Relaxed structures from a DFT study of these cases:
- H2 adsorbed on methylated amorphous SiO2 (a model of SiOCH), with 2.8 Si-CH3 and 1.4 OH per nm², carrying the product of O-H* + WF6 → O-WF5* + HF
- the reaction WF5* + H2 → WHF4* + HF on methylated amorphous SiO2 (a model of SiOCH), with 2.8 Si-CH3 and 1.4 OH per nm², carrying the product of O-H* + WF6 → O-WF5* + HF

They can include metastable forms and reference structures, such as a clean host or a free molecule. Learned potentials proposed many of the starting structures, and made any amorphous part.

A slab (C4F5H19O56Si29W), relaxed in r2SCAN+rVV10 with the first 34 atoms held:
114
Lattice="12.0481 0 0 -0.1842 12.0409 0 0 0 27.5" pbc="T T F"
H 6.495 8.504 6
H 1.397 2.37 6.221
H 5.891 4.253 6.189
H 11.44 11.547 6.236
O 0.269 11.59 6.618
O 0.771 2.226 6.933
O 8.161 3.645 7.092
H 10.634 4.226 7.212
Si 6.606 3.958 7.436
Si 6.571 8.685 7.449
Si 0.771 0.764 7.654
O 7.192 10.182 7.744
H 2.94 4.14 7.884
Si 9.444 3.98 8.027
O 5.941 2.668 8.148
O 7.549 7.546 8.092
O 5.076 8.57 8.086
O 2.237 0.405 8.21
O 6.488 5.182 8.481
O 9.145 0.083 8.704
O 11.695 0.874 8.784
O 9.067 5.368 8.81
O 3.884 10.753 8.875
O 9.703 2.679 8.951
Si 7.654 6.183 8.968
Si 7.948 10.878 9
Si 3.326 0.06 9.346
Si 10.2 1.178 9.301
Si 4.285 9.267 9.312
O 8.806 9.659 9.647
O 2.968 8.441 9.835
O 6.863 11.426 10.101
O 5.329 9.28 10.562
O 2.308 11.819 10.685
Si 3.016 4.298 9.331
O 3.007 5.893 9.468
O 4.472 1.165 9.661
Si 5.364 2.515 9.668
O 4.386 3.748 9.989
O 1.806 3.591 10.151
O 7.312 6.461 10.517
Si 2.851 7.023 10.582
O 6.536 2.621 10.806
O 10.331 1.094 10.905
Si 9.207 9.481 11.211
O 1.411 6.791 11.293
O 11.733 3.271 11.546
O 10.686 10.031 11.479
O 4.143 7.028 11.576
Si 1.309 3.316 11.67
O 9.025 7.969 11.718
Si 7.095 11.467 11.715
Si 10.467 2.352 11.912
O 9.036 3.161 11.862
Si 4.974 8.397 11.919
Si 7.576 2.412 12.033
Si 7.681 7.09 11.953
Si 2.016 0.288 12.139
O 7.941 0.847 12.067
O 8.185 10.357 12.095
O 1.964 1.923 12.216
O 0.325 11.824 12.361
O 6.417 7.965 12.514
O 1.701 4.575 12.642
O 5.868 11.265 12.744
Si 1.165 6.121 12.76
Si 11.44 10.593 12.79
O 3.987 9.237 12.875
O 8.011 5.963 13.036
O 2.763 11.601 13.24
O 0.248 9.342 13.322
O 10.751 1.83 13.41
O 11.706 6.11 13.363
O 7.068 2.763 13.532
H 9.204 3.895 13.737
O 1.934 7.174 13.744
O 10.385 11.244 13.874
Si 3.36 10.272 13.961
Si 10.266 0.698 14.44
Si 1.133 8.47 14.374
Si 5.962 11.247 14.411
O 9.151 4.267 14.628
Si 8.502 5.77 14.582
H 7.053 9.12 14.724
H 8.279 10.377 14.719
O 6.213 0.733 14.919
O 8.76 1.027 14.853
Si 7.348 1.882 14.912
Si 11.31 6.454 14.948
O 2.266 9.497 14.88
O 9.72 6.792 14.96
O 4.536 10.706 14.953
C 7.274 10.136 15.054
H 6.228 5.474 15.436
O 0.074 7.818 15.404
F 1.76 0.653 15.683
H 11.451 4.123 15.707
C 7.099 6.06 15.729
H 6.82 7.114 15.697
O 11.195 0.857 15.792
H 0.873 5.033 16.1
C 11.83 5.082 16.055
H 7.25 10.154 16.147
C 7.203 2.781 16.5
H 6.28 3.359 16.547
F 0.1 10.678 16.524
H 8.047 3.433 16.702
H 7.352 5.819 16.762
W 0.47 0.419 16.993
H 11.471 5.244 17.073
H 7.151 2.021 17.283
F 0.711 2.171 17.523
F 1.649 11.927 18.127
F 11.316 0.195 18.376

A slab (C4F5H21O56Si29W), relaxed in r2SCAN+rVV10 with the first 34 atoms held:
116
Lattice="12.0481 0 0 -0.1842 12.0409 0 0 0 27.5" pbc="T T F"
H 6.495 8.504 6
H 1.397 2.37 6.221
H 5.891 4.253 6.189
H 11.44 11.547 6.236
O 0.269 11.59 6.618
O 0.771 2.226 6.933
O 8.161 3.645 7.092
H 10.634 4.226 7.212
Si 6.606 3.958 7.436
Si 6.571 8.685 7.449
Si 0.771 0.764 7.654
O 7.192 10.182 7.744
H 2.94 4.14 7.884
Si 9.444 3.98 8.027
O 5.941 2.668 8.148
O 7.549 7.546 8.092
O 5.076 8.57 8.086
O 2.237 0.405 8.21
O 6.488 5.182 8.481
O 9.145 0.083 8.704
O 11.695 0.874 8.784
O 9.067 5.368 8.81
O 3.884 10.753 8.875
O 9.703 2.679 8.951
Si 7.654 6.183 8.968
Si 7.948 10.878 9
Si 3.326 0.06 9.346
Si 10.2 1.178 9.301
Si 4.285 9.267 9.312
O 8.806 9.659 9.647
O 2.968 8.441 9.835
O 6.863 11.426 10.101
O 5.329 9.28 10.562
O 2.308 11.819 10.685
Si 3.015 4.298 9.331
O 3.007 5.892 9.467
O 4.472 1.164 9.661
Si 5.365 2.515 9.668
O 4.385 3.747 9.99
O 1.806 3.591 10.151
O 7.314 6.461 10.518
Si 2.851 7.023 10.581
O 6.537 2.621 10.805
O 10.331 1.094 10.905
Si 9.207 9.482 11.211
O 1.411 6.791 11.293
O 11.734 3.27 11.548
O 10.686 10.032 11.481
O 4.143 7.027 11.575
Si 1.309 3.315 11.67
O 9.026 7.969 11.718
Si 7.094 11.467 11.715
Si 10.468 2.351 11.914
O 9.037 3.161 11.864
Si 4.974 8.396 11.918
Si 7.576 2.412 12.032
Si 7.682 7.09 11.954
Si 2.015 0.287 12.139
O 7.941 0.848 12.066
O 8.184 10.357 12.095
O 1.964 1.922 12.217
O 0.325 11.823 12.364
O 6.417 7.965 12.513
O 1.702 4.574 12.642
O 5.866 11.267 12.742
Si 1.165 6.12 12.758
Si 11.438 10.593 12.792
O 3.987 9.236 12.874
O 8.012 5.966 13.039
O 2.763 11.6 13.24
O 0.246 9.341 13.324
O 10.751 1.828 13.411
O 11.706 6.109 13.361
O 7.065 2.764 13.53
H 9.198 3.897 13.738
O 1.933 7.173 13.742
O 10.383 11.243 13.876
Si 3.361 10.27 13.96
Si 10.262 0.697 14.441
Si 1.133 8.469 14.373
Si 5.96 11.249 14.41
O 9.147 4.267 14.629
Si 8.502 5.773 14.584
H 7.055 9.124 14.717
H 8.279 10.383 14.727
O 6.209 0.735 14.917
O 8.755 1.028 14.852
Si 7.344 1.883 14.911
Si 11.314 6.45 14.947
O 2.27 9.493 14.878
O 9.724 6.791 14.963
O 4.535 10.706 14.952
C 7.272 10.139 15.053
H 6.226 5.493 15.444
O 0.075 7.816 15.404
F 1.757 0.734 15.654
H 11.42 4.125 15.735
C 7.105 6.069 15.736
H 6.836 7.127 15.708
O 11.187 0.859 15.796
H 0.878 5.001 16.06
C 11.836 5.079 16.054
H 7.241 10.15 16.145
F 0.164 10.696 16.449
C 7.198 2.784 16.497
H 6.279 3.37 16.538
H 8.045 3.43 16.703
H 7.359 5.823 16.767
W 0.488 0.426 16.97
H 9.935 9.12 16.976
H 11.52 5.267 17.083
H 7.134 2.026 17.281
F 0.69 2.169 17.546
H 9.651 9.432 17.588
F 1.694 11.937 18.071
F 11.355 0.131 18.357

A slab (C4F5H19O56Si29W), relaxed in r2SCAN+rVV10 with the first 34 atoms held:
114
Lattice="12.0481 0 0 -0.1842 12.0409 0 0 0 27.5" pbc="T T F"
H 6.495 8.504 6
H 1.397 2.37 6.221
H 5.891 4.253 6.189
H 11.44 11.547 6.236
O 0.269 11.59 6.618
O 0.771 2.226 6.933
O 8.161 3.645 7.092
H 10.634 4.226 7.212
Si 6.606 3.958 7.436
Si 6.571 8.685 7.449
Si 0.771 0.764 7.654
O 7.192 10.182 7.744
H 2.94 4.14 7.884
Si 9.444 3.98 8.027
O 5.941 2.668 8.148
O 7.549 7.546 8.092
O 5.076 8.57 8.086
O 2.237 0.405 8.21
O 6.488 5.182 8.481
O 9.145 0.083 8.704
O 11.695 0.874 8.784
O 9.067 5.368 8.81
O 3.884 10.753 8.875
O 9.703 2.679 8.951
Si 7.654 6.183 8.968
Si 7.948 10.878 9
Si 3.326 0.06 9.346
Si 10.2 1.178 9.301
Si 4.285 9.267 9.312
O 8.806 9.659 9.647
O 2.968 8.441 9.835
O 6.863 11.426 10.101
O 5.329 9.28 10.562
O 2.308 11.819 10.685
Si 3.015 4.299 9.331
O 3.006 5.893 9.472
O 4.472 1.165 9.662
Si 5.365 2.515 9.669
O 4.385 3.748 9.989
O 1.804 3.592 10.148
O 7.309 6.463 10.517
Si 2.849 7.025 10.585
O 6.536 2.625 10.808
O 10.329 1.092 10.904
Si 9.205 9.478 11.21
O 1.409 6.794 11.298
O 11.729 3.273 11.541
O 10.688 10.019 11.47
O 4.138 7.033 11.582
Si 1.304 3.318 11.666
O 9.019 7.967 11.72
Si 7.095 11.466 11.715
Si 10.469 2.348 11.913
O 9.038 3.158 11.868
Si 4.968 8.403 11.92
Si 7.575 2.412 12.036
Si 7.674 7.09 11.956
Si 2.009 0.291 12.135
O 7.938 0.848 12.061
O 8.19 10.359 12.095
O 1.958 1.925 12.214
O 0.319 11.822 12.338
O 6.41 7.969 12.516
O 1.697 4.574 12.641
O 5.871 11.262 12.746
Si 1.163 6.121 12.762
Si 11.447 10.585 12.774
O 3.973 9.251 12.866
O 8 5.964 13.04
O 0.271 9.338 13.294
O 2.741 11.617 13.261
O 10.768 1.816 13.404
O 11.705 6.115 13.367
O 7.069 2.76 13.537
H 9.204 3.9 13.719
O 1.938 7.168 13.749
O 10.401 11.227 13.869
Si 3.353 10.278 13.962
Si 10.277 0.682 14.428
Si 1.137 8.47 14.363
Si 5.965 11.244 14.415
O 9.166 4.268 14.612
Si 8.502 5.766 14.582
H 7.051 9.115 14.742
H 8.277 10.372 14.725
O 8.763 1.005 14.821
O 6.216 0.731 14.922
Si 7.36 1.871 14.912
O 2.26 9.502 14.882
O 4.533 10.709 14.949
Si 11.306 6.467 14.951
O 9.715 6.796 14.959
C 7.273 10.133 15.063
O 0.063 7.841 15.392
H 6.238 5.443 15.451
C 7.105 6.038 15.739
H 6.814 7.09 15.709
O 11.179 0.849 15.796
H 11.404 4.155 15.772
H 0.875 5.024 16.065
C 11.833 5.11 16.072
H 7.254 10.161 16.156
C 7.255 2.757 16.509
H 6.334 3.336 16.587
H 8.107 3.402 16.7
H 7.368 5.799 16.77
H 11.529 5.315 17.1
H 7.223 1.987 17.284
F 0.986 1.653 17.54
F 0.113 11.18 17.45
W 11.436 0.736 17.616
F 9.639 11.874 17.767
F 10.557 2.344 17.894
F 11.592 0.579 19.454

A slab (C4F4H20O56Si29W), relaxed in r2SCAN+rVV10 with the first 34 atoms held:
114
Lattice="12.0481 0 0 -0.1842 12.0409 0 0 0 27.5" pbc="T T F"
H 6.495 8.504 6
H 1.397 2.37 6.221
H 5.891 4.253 6.189
H 11.44 11.547 6.236
O 0.269 11.59 6.618
O 0.771 2.226 6.933
O 8.161 3.645 7.092
H 10.634 4.226 7.212
Si 6.606 3.958 7.436
Si 6.571 8.685 7.449
Si 0.771 0.764 7.654
O 7.192 10.182 7.744
H 2.94 4.14 7.884
Si 9.444 3.98 8.027
O 5.941 2.668 8.148
O 7.549 7.546 8.092
O 5.076 8.57 8.086
O 2.237 0.405 8.21
O 6.488 5.182 8.481
O 9.145 0.083 8.704
O 11.695 0.874 8.784
O 9.067 5.368 8.81
O 3.884 10.753 8.875
O 9.703 2.679 8.951
Si 7.654 6.183 8.968
Si 7.948 10.878 9
Si 3.326 0.06 9.346
Si 10.2 1.178 9.301
Si 4.285 9.267 9.312
O 8.806 9.659 9.647
O 2.968 8.441 9.835
O 6.863 11.426 10.101
O 5.329 9.28 10.562
O 2.308 11.819 10.685
Si 3.016 4.298 9.331
O 3.006 5.892 9.468
O 4.471 1.165 9.661
Si 5.364 2.515 9.667
O 4.386 3.748 9.99
O 1.807 3.589 10.152
O 7.31 6.461 10.516
Si 2.849 7.023 10.581
O 6.538 2.62 10.803
O 10.33 1.095 10.905
Si 9.204 9.48 11.212
O 1.407 6.791 11.291
O 11.733 3.271 11.545
O 10.682 10.029 11.484
O 4.14 7.028 11.577
Si 1.308 3.316 11.671
O 9.022 7.967 11.718
Si 7.093 11.467 11.715
Si 10.467 2.352 11.914
O 9.036 3.161 11.865
Si 4.971 8.397 11.918
Si 7.575 2.412 12.032
Si 7.678 7.089 11.953
Si 2.011 0.287 12.137
O 7.94 0.847 12.069
O 8.181 10.354 12.095
O 1.962 1.923 12.22
O 0.319 11.824 12.349
O 6.413 7.964 12.515
O 1.699 4.576 12.642
O 5.864 11.268 12.741
Si 1.16 6.122 12.758
Si 11.434 10.599 12.794
O 3.983 9.24 12.87
O 8.005 5.961 13.035
O 2.756 11.603 13.245
O 0.244 9.35 13.33
O 10.752 1.835 13.414
O 11.7 6.108 13.36
O 7.058 2.766 13.527
H 9.198 3.896 13.742
O 1.926 7.178 13.74
O 10.376 11.256 13.87
Si 3.358 10.268 13.961
Si 10.258 0.705 14.442
Si 1.127 8.472 14.377
Si 5.959 11.249 14.409
O 9.134 4.264 14.633
Si 8.493 5.772 14.582
H 7.06 9.127 14.715
H 8.28 10.389 14.725
O 6.207 0.736 14.915
O 8.752 1.039 14.856
Si 7.337 1.889 14.91
Si 11.304 6.453 14.945
O 2.27 9.49 14.881
O 4.535 10.705 14.95
O 9.714 6.791 14.956
C 7.274 10.142 15.052
H 1.357 0.189 15.24
H 6.215 5.493 15.432
O 0.069 7.814 15.403
H 11.397 4.131 15.746
C 7.091 6.071 15.727
H 6.821 7.129 15.695
O 11.162 0.863 15.82
H 0.861 4.998 16.06
C 11.82 5.085 16.056
H 7.242 10.153 16.145
F 0.034 10.638 16.42
C 7.179 2.79 16.495
H 6.264 3.381 16.526
H 8.028 3.431 16.711
W 0.606 0.382 16.77
H 7.34 5.828 16.76
F 0.994 2.17 16.965
H 11.508 5.284 17.084
F 2.366 0.049 17.246
H 7.101 2.032 17.278
F -0.069 11.972 18.524

A slab (C4F4H20O56Si29W), relaxed in r2SCAN+rVV10 with the first 34 atoms held:
114
Lattice="12.0481 0 0 -0.1842 12.0409 0 0 0 27.5" pbc="T T F"
H 6.495 8.504 6
H 1.397 2.37 6.221
H 5.891 4.253 6.189
H 11.44 11.547 6.236
O 0.269 11.59 6.618
O 0.771 2.226 6.933
O 8.161 3.645 7.092
H 10.634 4.226 7.212
Si 6.606 3.958 7.436
Si 6.571 8.685 7.449
Si 0.771 0.764 7.654
O 7.192 10.182 7.744
H 2.94 4.14 7.884
Si 9.444 3.98 8.027
O 5.941 2.668 8.148
O 7.549 7.546 8.092
O 5.076 8.57 8.086
O 2.237 0.405 8.21
O 6.488 5.182 8.481
O 9.145 0.083 8.704
O 11.695 0.874 8.784
O 9.067 5.368 8.81
O 3.884 10.753 8.875
O 9.703 2.679 8.951
Si 7.654 6.183 8.968
Si 7.948 10.878 9
Si 3.326 0.06 9.346
Si 10.2 1.178 9.301
Si 4.285 9.267 9.312
O 8.806 9.659 9.647
O 2.968 8.441 9.835
O 6.863 11.426 10.101
O 5.329 9.28 10.562
O 2.308 11.819 10.685
Si 3.013 4.302 9.33
O 3.012 5.896 9.469
O 4.472 1.163 9.66
Si 5.363 2.515 9.669
O 4.382 3.746 9.989
O 1.798 3.604 10.147
O 7.311 6.464 10.517
Si 2.849 7.025 10.584
O 6.531 2.62 10.811
O 10.328 1.093 10.903
Si 9.205 9.483 11.212
O 1.407 6.794 11.294
O 11.731 3.271 11.546
O 10.684 10.034 11.482
O 4.137 7.033 11.583
Si 1.306 3.32 11.668
O 9.022 7.971 11.72
Si 7.094 11.469 11.715
Si 10.462 2.354 11.907
O 9.033 3.166 11.851
Si 4.969 8.403 11.92
Si 7.576 2.414 12.035
Si 7.677 7.093 11.953
Si 2.012 0.297 12.134
O 7.941 0.848 12.07
O 8.185 10.359 12.096
O 1.973 1.929 12.195
O 0.317 11.84 12.351
O 6.412 7.969 12.515
O 1.695 4.577 12.642
O 5.866 11.267 12.741
Si 1.16 6.121 12.759
Si 11.444 10.603 12.786
O 3.979 9.252 12.868
O 8.004 5.966 13.037
O 0.271 9.356 13.302
O 2.744 11.616 13.257
O 10.732 1.829 13.403
O 11.702 6.12 13.366
O 7.083 2.763 13.539
H 9.203 3.902 13.742
O 1.933 7.172 13.743
O 10.396 11.242 13.883
Si 3.357 10.28 13.961
Si 10.274 0.697 14.443
Si 1.139 8.475 14.359
Si 5.963 11.247 14.41
O 9.155 4.278 14.63
Si 8.497 5.779 14.582
H 7.052 9.117 14.716
H 8.277 10.374 14.72
O 6.224 0.731 14.918
O 8.773 1.023 14.879
Si 7.358 1.88 14.92
Si 11.302 6.479 14.946
O 2.273 9.492 14.882
O 9.711 6.809 14.955
O 4.534 10.714 14.95
F 1.2 2.227 15.087
C 7.272 10.132 15.051
H 6.224 5.479 15.437
O 0.064 7.849 15.389
C 7.096 6.064 15.731
H 6.816 7.119 15.701
O 11.225 0.889 15.784
H 11.35 4.184 15.79
H 1.173 11.762 15.796
H 0.856 5.003 16.044
C 11.819 5.125 16.076
H 7.244 10.145 16.143
C 7.202 2.784 16.503
H 6.282 3.368 16.536
W 0.819 1.162 16.553
H 8.048 3.43 16.715
H 7.349 5.821 16.763
F 2.645 1.251 16.872
H 11.545 5.352 17.108
H 7.132 2.027 17.288
F 0.623 2.416 17.937
F 0.252 11.96 17.868
